Relaxed structures from a DFT study of the aqueous cleavage of the Si-Si bond of Si(OH)3-SiH3 (a cluster model of silicon) by OH⁻; 4 further explicit waters

They can include metastable forms and fragments. Learned potentials proposed many of the starting structures.

The reactants' complex (15 H, 8 O and 2 Si atoms, charge -1, singlet), relaxed in B3LYP-D4 in a continuum of water:
25
pbc="F F F"
O -0.448 0.464 0.428
Si 1.008 0.095 -0.133
O 2.177 0.011 1.042
O 1.636 1.243 -1.153
Si 0.877 -1.969 -1.26
O 1.297 -1.541 3.141
O -0.231 1.957 -3.046
O -2.232 1.038 -1.425
O -1.29 -1.006 2.442
O -0.758 2.828 1.631
H 1.491 -2.478 2.987
H 1.942 -0.554 1.819
H 1.029 1.528 -1.88
H -0.095 -1.91 -2.391
H 0.408 -3.058 -0.354
H 2.176 -2.422 -1.837
H 0.328 -1.444 2.955
H -1.027 1.618 -2.561
H -0.167 1.407 -3.841
H -2.627 0.209 -1.734
H -1.591 0.77 -0.695
H -1.761 -1.771 2.081
H -1.021 -0.456 1.641
H -0.623 1.95 1.169
H -0.497 3.49 0.975

The products' complex (15 H, 8 O and 2 Si atoms, charge -1, singlet), relaxed in B3LYP-D4 in a continuum of water:
25
pbc="F F F"
O -1.866 -2.654 0.413
Si -1.256 -1.157 -0.009
O -0.196 -1.507 -1.228
O -2.522 -0.364 -0.717
Si 1.601 1.419 -1.734
O -0.616 -0.378 1.222
O -0.712 2.205 1.419
O 2.31 -2.253 -0.343
O -2.41 2.388 -0.684
O 1.795 -0.959 1.987
H 1.725 -1.534 2.764
H 0.704 -1.805 -0.953
H -2.478 0.622 -0.749
H 2.364 2.664 -2.008
H 1.867 0.989 -0.344
H 0.158 1.692 -1.922
H 2.361 -3.207 -0.183
H -0.673 1.189 1.369
H -1.143 2.406 2.262
H 2.215 -1.844 0.557
H 2.045 0.37 -2.683
H -2.438 -2.671 1.194
H -1.786 2.435 0.088
H 0.837 -0.74 1.725
H -1.887 2.693 -1.442

An intermediate (15 H, 8 O and 2 Si atoms, charge -1, singlet), relaxed in B3LYP-D4 in a continuum of water:
25
pbc="F F F"
O 0.792 -0.884 0.903
Si 0.854 0.499 -0.092
O 0.77 1.554 1.345
O -0.588 1.22 -0.65
Si 2.963 1.308 -0.798
O 0.832 -0.596 -1.527
O -2.703 -0.621 -0.669
O -1.55 1.452 2.812
O -1.822 -1.238 1.926
O -0.993 -2.566 -1.701
H 0.887 -1.708 0.403
H 1.508 1.433 1.959
H -0.881 1.95 -0.083
H 3.981 0.213 -0.841
H 3.571 2.397 0.025
H 2.897 1.839 -2.195
H 0.761 -0.119 -2.367
H -2.249 -1.381 -1.099
H -2.024 0.091 -0.712
H -0.702 1.551 2.31
H -1.799 0.524 2.613
H -2.273 -1.072 1.066
H -0.872 -1.177 1.68
H -0.285 -1.863 -1.674
H -1.076 -2.807 -2.635
